Relaxed point defects in Al4SnO7 (Pmn21)

Each is one defect in a periodic cell, named by the atoms that it adds and removes. Nearby atoms may have rearranged, and its site needn't be the most stable one. Unless it was free, the lattice is the bulk crystal's, which may come from another functional.

One interstitial I atom (Al32IO56Sn8, charge -1), loosely relaxed in r2SCAN:
97
Lattice="0 -10.355 0 0 -5.1775 9.9318 -12.64 0 0" pbc="T T T"
Al -11.057 -9.576 0.033
Al -3.171 -6.924 0.046
Al -9.5 -1.765 0.049
Al -1.578 -9.555 0.061
Al -3.116 -1.765 0.064
O -10.945 -6.08 0.294
O -1.667 -6.052 0.328
O -12.635 -8.932 0.415
O -11.027 -0.941 0.419
O -1.603 -0.917 0.421
O -12.618 -3.679 0.487
O -9.839 -8.527 0.807
O -2.781 -8.491 0.825
O -8.111 -6.318 0.796
O -4.523 -6.268 0.837
O -9.836 -3.357 0.809
O -2.772 -3.348 0.831
O -4.477 -1.054 0.772
O -8.15 -1.031 0.762
Sn -12.622 -7.011 1.462
Sn -12.611 -1.837 1.725
Al -4.78 -11.164 2.45
Al -7.831 -11.147 2.439
Al -7.834 -6.051 2.464
Al -4.793 -6.047 2.51
Al -9.419 -8.619 2.563
Al -3.169 -8.609 2.587
Al -3.192 -3.459 2.575
Al -9.438 -3.439 2.567
O -7.963 -9.485 2.906
O -4.594 -9.513 2.913
O -7.939 -4.329 2.866
O -4.697 -4.328 2.903
O -6.312 -1.577 2.907
O -6.318 -6.656 3.127
O -10.864 -9.261 3.208
O -1.695 -9.167 3.254
O -9.094 -6.997 3.341
O -10.86 -3.97 3.346
O -1.78 -4.027 3.35
O -3.564 -1.865 3.283
O -9.066 -1.834 3.261
O -3.508 -6.994 3.355
Sn -6.331 -3.336 4.119
I -12.382 -6.705 4.452
Sn -6.323 -8.253 4.664
Al -1.534 -9.46 4.932
Al -11.135 -9.33 4.898
Al -3.177 -11.981 5.014
Al -9.468 -11.907 4.987
Al -11.032 -4.227 5.043
Al -1.608 -4.228 5.04
Al -3.239 -6.875 5.121
Al -9.355 -6.814 5.111
O -1.708 -11.142 5.333
O -10.879 -10.992 5.379
O -8.008 -11.41 5.714
O -4.587 -11.397 5.758
O -0.02 -9.289 5.785
O -2.78 -8.476 5.769
O -9.867 -8.401 5.77
O -7.727 -6.829 5.781
O -4.828 -6.705 5.807
O -2.238 -5.662 5.827
O -0.012 -3.965 5.804
O -2.839 -3.17 5.797
O -9.948 -3.016 5.786
O -9.996 -5.41 5.924
Sn -12.53 -11.117 6.849
Al -9.464 -14.129 7.299
Sn -0.17 -5.572 7.318
Al -7.845 -11.383 7.41
Al -4.821 -11.319 7.438
Al -7.776 -6.281 7.438
Al -3.242 -13.935 7.455
Al -9.44 -8.757 7.455
Al -3.202 -8.743 7.479
Al -4.831 -6.238 7.483
O -7.877 -4.543 7.681
O -4.732 -4.5 7.746
O -7.949 -9.659 7.877
O -4.72 -9.605 7.897
O -6.32 -12.061 7.964
O -9.017 -12.489 8.218
O -10.823 -9.439 8.198
O -1.828 -9.416 8.227
O -6.303 -6.912 8.16
O -10.827 -14.622 8.264
O -1.85 -14.586 8.275
O -3.603 -12.366 8.273
O -9.088 -7.189 8.262
O -3.502 -7.155 8.267
Sn -6.387 -13.963 9.046
Sn -6.346 -8.824 9.217
Al -9.453 -12.167 9.91
Al -11.071 -9.543 9.897
Al -1.536 -9.522 9.91

One interstitial I atom (Al32IO56Sn8, charge +1), loosely relaxed in r2SCAN:
97
Lattice="0 -10.355 0 0 -5.1775 9.9318 -12.64 0 0" pbc="T T T"
Al -3.027 -6.837 0.048
Al -11.163 -4.274 0.033
Al -1.506 -4.271 0.021
Al -9.649 -6.838 0.06
Al -9.575 -1.724 0.073
Al -3.096 -1.722 0.061
O -11.159 -5.997 0.424
O -1.518 -5.994 0.41
O -0.016 -8.762 0.486
O -11.045 -0.822 0.481
O -1.626 -0.821 0.468
O -0.015 -3.518 0.558
O -9.946 -8.426 0.836
O -2.725 -8.425 0.824
O -8.315 -6.123 0.83
O -4.367 -6.131 0.817
O -8.111 -1.228 0.799
O -4.56 -1.225 0.789
O -9.909 -3.294 0.866
O -2.764 -3.293 0.853
Sn -0.022 -6.91 1.705
Sn -0.019 -1.7 1.748
Al -4.786 -11.309 2.45
Al -7.885 -11.309 2.46
Al -9.52 -8.599 2.536
Al -3.149 -8.598 2.525
Al -7.951 -5.926 2.468
Al -4.724 -5.927 2.456
O -7.963 -9.515 2.602
O -4.706 -9.516 2.593
Al -9.462 -3.44 2.582
Al -3.206 -3.441 2.571
O -6.337 -6.645 2.758
O -7.904 -4.243 2.934
O -4.763 -4.244 2.922
O -6.334 -11.844 3.079
Sn -6.332 -8.568 3.247
O -10.782 -4.195 3.322
O -1.882 -4.191 3.31
O -9.157 -1.837 3.349
O -3.515 -1.838 3.339
O -10.778 -9.327 3.374
O -1.89 -9.323 3.364
O -9.022 -7.081 3.364
O -3.653 -7.081 3.353
Sn -6.329 -3.386 4.288
Al -11.13 -9.456 5.044
Al -1.544 -9.455 5.035
Al -11.134 -4.323 4.991
Al -1.537 -4.323 4.981
Al -9.591 -12.042 5.093
Al -3.087 -12.044 5.084
Al -9.542 -6.859 5.097
Al -3.137 -6.859 5.088
O -11.099 -11.179 5.438
O -1.582 -11.178 5.431
O -11.098 -6.047 5.381
O -1.583 -6.046 5.373
O -0.018 -8.733 5.523
O -0.017 -3.587 5.478
I -6.341 -8.807 5.74
O -2.826 -8.462 5.842
O -8.256 -6.034 5.841
O -4.43 -6.039 5.83
O -9.895 -3.299 5.813
O -2.782 -3.302 5.8
O -4.468 -11.451 5.869
O -8.216 -11.44 5.881
O -9.853 -8.461 5.854
Sn -0.021 -12.104 6.698
Sn -0.022 -6.887 6.703
Al -9.427 -13.851 7.524
Al -3.246 -13.854 7.513
Al -7.881 -11.254 7.55
Al -4.796 -11.257 7.539
Al -7.871 -6.025 7.507
Al -4.808 -6.027 7.497
Al -9.44 -8.675 7.581
Al -3.232 -8.676 7.572
O -7.889 -4.305 7.947
O -4.784 -4.308 7.938
O -6.338 -11.976 8.036
O -7.969 -9.559 8.058
O -4.697 -9.565 8.053
O -6.339 -6.723 8.057
O -1.891 -14.569 8.248
O -10.778 -14.573 8.259
O -9.164 -12.26 8.312
O -3.513 -12.263 8.3
O -10.842 -9.307 8.297
O -1.821 -9.294 8.284
O -9.13 -7.056 8.291
O -3.549 -7.057 8.28
Sn -6.333 -13.806 9.177
Sn -6.332 -8.544 9.341
Al -11.141 -14.664 9.919
Al -1.528 -14.662 9.908

One interstitial I atom (Al32IO56Sn8, charge +3), relaxed in r2SCAN:
97
Lattice="0 -10.355 0 0 -5.1775 9.9318 -12.64 0 0" pbc="T T T"
Al -9.564 -6.864 0.026
O -11.153 -0.74 0.073
Al -3.121 -6.78 0.242
O 0 -3.522 0.245
O -1.531 -5.968 0.448
O -10.939 -5.865 0.436
O -0.038 -8.644 0.472
O -9.973 -8.513 0.652
O -9.85 -3.163 0.69
O -2.702 -3.133 0.765
O -4.437 -0.922 0.776
O -8.24 -0.794 0.754
O -2.763 -8.428 0.875
O -4.398 -5.948 0.968
O -8.15 -6.891 1.078
Sn -0.158 -1.655 1.347
Sn -12.613 -6.714 1.699
Al -8.825 -8.391 2.038
Al -7.736 -11.183 2.38
Al -9.379 -3.445 2.404
Al -4.725 -11.211 2.453
Al -3.191 -3.471 2.465
Al -3.1 -8.743 2.621
Al -7.791 -6.092 2.632
Al -4.712 -6.016 2.643
O -7.879 -4.359 2.664
O -7.662 -9.461 2.789
O -6.25 -1.61 2.908
O -4.645 -9.541 2.993
O -4.682 -4.277 3.025
O -6.244 -6.739 3.135
O -1.794 -4.245 3.092
I -11.164 -9.717 3.194
O -10.749 -4.117 3.16
O -8.971 -1.876 3.195
O -9.086 -7.155 3.323
O -3.427 -7.114 3.287
O -3.468 -1.869 3.286
O -1.793 -9.472 3.461
Sn -6.33 -3.426 4.111
Sn -6.21 -8.621 4.26
Al -1.493 -4.488 4.748
O -10.864 -10.806 4.827
Al -11.025 -4.329 4.825
Al -9.45 -11.956 4.868
Al -2.964 -12.196 4.97
Al -9.6 -7.048 5.007
Al -3.044 -7.002 5.008
Al -1.464 -9.627 5.156
O -1.502 -6.168 5.26
O -11.044 -6.041 5.282
O -12.625 -3.774 5.411
O -1.502 -11.393 5.587
O -2.622 -3.47 5.646
O -9.934 -3.138 5.65
O -8.218 -6.298 5.696
O -4.435 -6.26 5.65
O -8.205 -11.289 5.796
O -0.023 -8.868 5.848
O -2.817 -8.588 5.782
O -9.913 -8.555 5.899
O -4.223 -12.011 6.154
Al -11.281 -9.81 6.436
Sn -12.606 -6.837 6.626
Sn -0.265 -12.796 6.891
O -11.705 -11.365 7.2
Al -3.389 -13.458 7.263
Al -4.774 -5.975 7.296
Al -7.889 -5.906 7.322
Al -9.561 -13.587 7.392
Al -7.821 -11.143 7.448
Al -3.308 -8.678 7.474
Al -9.221 -8.499 7.515
Al -4.822 -11.237 7.61
O -4.858 -9.495 7.723
O -4.623 -4.276 7.74
O -8.13 -4.217 7.752
O -7.814 -9.439 7.941
O -6.338 -6.552 7.872
O -11.168 -14.031 8.018
O -6.37 -11.941 7.994
O -1.652 -13.737 8.066
O -10.691 -9.245 8.119
O -2.011 -9.452 8.229
O -3.622 -7.062 8.186
O -9.067 -6.918 8.238
O -9.095 -12.096 8.281
O -3.676 -12.202 8.542
Sn -6.321 -13.859 9.042
Sn -6.235 -8.403 9.093
Al -11.254 -14.548 9.695
Al -1.562 -14.402 9.769
Al -11.081 -9.382 9.814
Al -1.558 -9.451 9.859
Al -3.127 -6.763 9.867
Al -9.565 -6.703 9.922
O -1.634 -5.8 9.9

One interstitial I atom (Al32IO56Sn8, atomic moments summing to 0.8 μB), loosely relaxed in r2SCAN:
97
Lattice="0 -10.355 0 0 -5.1775 9.9318 -12.64 0 0" pbc="T T T"
Al -11.157 -4.292 0.004
Al -1.512 -4.292 0.003
Al -9.617 -6.854 0.082
Al -3.06 -6.854 0.081
Al -9.556 -1.731 0.075
Al -3.117 -1.732 0.074
O -11.131 -6.004 0.415
O -1.545 -6.004 0.415
O -0.017 -8.773 0.483
O -0.015 -3.534 0.515
O -11.037 -0.83 0.469
O -1.636 -0.829 0.468
O -8.255 -6.183 0.845
O -4.424 -6.185 0.841
O -4.574 -1.251 0.817
O -8.1 -1.25 0.819
O -9.955 -8.436 0.853
O -2.718 -8.435 0.851
O -9.93 -3.301 0.856
O -2.741 -3.301 0.854
Sn -0.018 -6.926 1.729
Sn -0.017 -1.723 1.723
Al -7.913 -11.338 2.494
Al -4.762 -11.338 2.492
Al -7.94 -5.921 2.496
Al -4.734 -5.921 2.493
Al -9.591 -8.607 2.582
Al -3.083 -8.607 2.58
Al -9.513 -3.452 2.579
Al -3.158 -3.452 2.578
O -8.171 -9.625 2.773
O -4.504 -9.625 2.771
Sn -6.338 -8.566 2.774
O -6.337 -6.466 2.943
O -7.956 -4.222 2.913
O -4.715 -4.222 2.908
O -6.337 -11.891 3.069
O -9.087 -7.047 3.344
O -3.588 -7.047 3.343
O -10.838 -4.198 3.321
O -1.832 -4.196 3.319
O -9.211 -1.864 3.349
O -3.463 -1.864 3.347
O -10.964 -9.176 3.381
O -1.71 -9.174 3.38
Sn -6.335 -3.433 4.257
Al -11.146 -4.328 4.999
Al -1.525 -4.327 4.997
Al -9.598 -12.045 5.087
Al -3.076 -12.045 5.085
Al -11.155 -9.418 5.062
Al -1.517 -9.417 5.061
Al -9.56 -6.85 5.076
Al -3.113 -6.85 5.074
O -11.091 -11.151 5.42
O -1.583 -11.151 5.419
I -6.34 -8.763 5.435
O -11.128 -6.051 5.393
O -1.546 -6.05 5.391
O -0.016 -3.575 5.502
O -0.016 -8.736 5.658
O -9.844 -8.452 5.84
O -2.829 -8.452 5.839
O -8.327 -5.967 5.842
O -4.347 -5.968 5.84
O -9.924 -3.29 5.818
O -2.749 -3.29 5.816
O -8.203 -11.493 5.871
O -4.472 -11.495 5.868
Sn -0.018 -12.079 6.69
Sn -0.018 -6.861 6.755
Al -9.425 -13.848 7.52
Al -3.251 -13.848 7.518
Al -7.874 -11.26 7.529
Al -4.8 -11.26 7.526
Al -7.872 -6.02 7.485
Al -4.801 -6.02 7.484
Al -9.423 -8.677 7.559
Al -3.248 -8.677 7.559
O -6.337 -11.971 8.041
O -7.96 -9.566 8.016
O -4.71 -9.567 8.016
O -6.337 -6.728 7.999
O -7.893 -4.306 7.956
O -4.783 -4.306 7.953
O -10.776 -14.57 8.26
O -1.902 -14.571 8.259
O -9.156 -12.26 8.319
O -3.521 -12.261 8.318
O -10.827 -9.314 8.272
O -1.841 -9.31 8.271
O -9.108 -7.068 8.29
O -3.567 -7.068 8.289
Sn -6.337 -13.799 9.175
Sn -6.335 -8.571 9.283
Al -11.136 -14.665 9.92
Al -1.538 -14.665 9.918

One interstitial I atom (Al32IO56Sn8, charge +2, atomic moments summing to 0.8 μB), relaxed in r2SCAN:
97
Lattice="0 -10.355 0 0 -5.1775 9.9318 -12.64 0 0" pbc="T T T"
O -11.143 -0.735 0.037
Al -3.123 -6.776 0.241
O -12.629 -3.526 0.252
O -0.033 -8.592 0.368
O -9.898 -8.52 0.51
O -1.559 -5.953 0.474
O -10.899 -5.876 0.451
O -9.867 -3.161 0.709
O -2.7 -3.13 0.772
O -4.437 -0.93 0.764
O -8.22 -0.841 0.757
O -2.755 -8.427 0.863
O -4.449 -6 0.945
O -8.165 -6.874 1.063
Sn -0.109 -1.629 1.362
Sn -12.594 -6.75 1.678
Al -8.926 -8.391 2.038
Al -7.77 -11.171 2.399
Al -4.74 -11.201 2.437
Al -9.397 -3.433 2.423
Al -3.183 -3.454 2.471
Al -3.106 -8.728 2.609
Al -7.806 -6.086 2.61
Al -4.727 -6.01 2.628
O -7.89 -4.349 2.664
O -7.691 -9.434 2.751
O -6.265 -1.586 2.909
O -4.657 -9.525 2.96
O -4.682 -4.269 2.989
I -11.175 -9.626 3.149
O -6.257 -6.721 3.132
O -1.787 -4.215 3.104
O -10.766 -4.121 3.167
O -8.99 -1.872 3.213
O -9.094 -7.126 3.32
O -3.436 -7.098 3.276
O -3.485 -1.853 3.282
O -1.8 -9.44 3.455
Sn -6.343 -3.41 4.101
Sn -6.251 -8.62 4.223
Al -1.479 -4.468 4.756
Al -11.011 -4.326 4.839
Al -9.44 -11.959 4.913
Al -2.973 -12.186 4.965
Al -9.618 -7.063 5.007
Al -3.035 -6.989 4.996
Al -1.451 -9.619 5.145
O -10.896 -11.041 5.219
O -1.493 -6.154 5.252
O -11.053 -6.04 5.282
O -12.613 -3.743 5.426
O -1.517 -11.382 5.555
O -2.644 -3.468 5.623
O -9.838 -3.217 5.643
O -8.045 -11.373 5.708
O -8.227 -6.326 5.711
O -4.417 -6.238 5.652
O -2.817 -8.576 5.774
O -0.045 -8.865 5.905
O -9.939 -8.554 5.905
O -4.229 -12.006 6.154
Al -11.349 -9.884 6.525
Sn -12.599 -6.851 6.63
Sn -0.245 -12.77 6.913
Al -3.38 -13.462 7.253
Al -4.758 -5.969 7.298
Al -7.868 -5.935 7.328
Al -9.509 -13.64 7.381
Al -7.779 -11.158 7.375
Al -3.306 -8.662 7.465
Al -9.216 -8.512 7.486
O -12.063 -11.205 7.578
Al -4.806 -11.234 7.616
O -4.85 -9.491 7.716
O -4.624 -4.269 7.744
O -8.075 -4.244 7.777
O -7.793 -9.453 7.871
O -6.313 -6.579 7.863
O -11.141 -14.038 7.966
O -1.667 -13.777 8.029
O -6.352 -11.935 8.02
O -10.65 -9.265 8.144
O -9.095 -12.081 8.192
O -2.03 -9.427 8.248
O -3.604 -7.047 8.184
O -9.038 -6.946 8.248
O -3.652 -12.198 8.533
Sn -6.296 -13.853 9.072
Sn -6.248 -8.427 9.074
Al -11.24 -14.538 9.657
Al -1.562 -14.396 9.737
Al -11.078 -9.4 9.826
Al -9.533 -12.032 9.891
Al -1.548 -9.447 9.865
Al -3.111 -6.763 9.87
Al -9.559 -6.716 9.923
O -1.627 -5.789 9.917
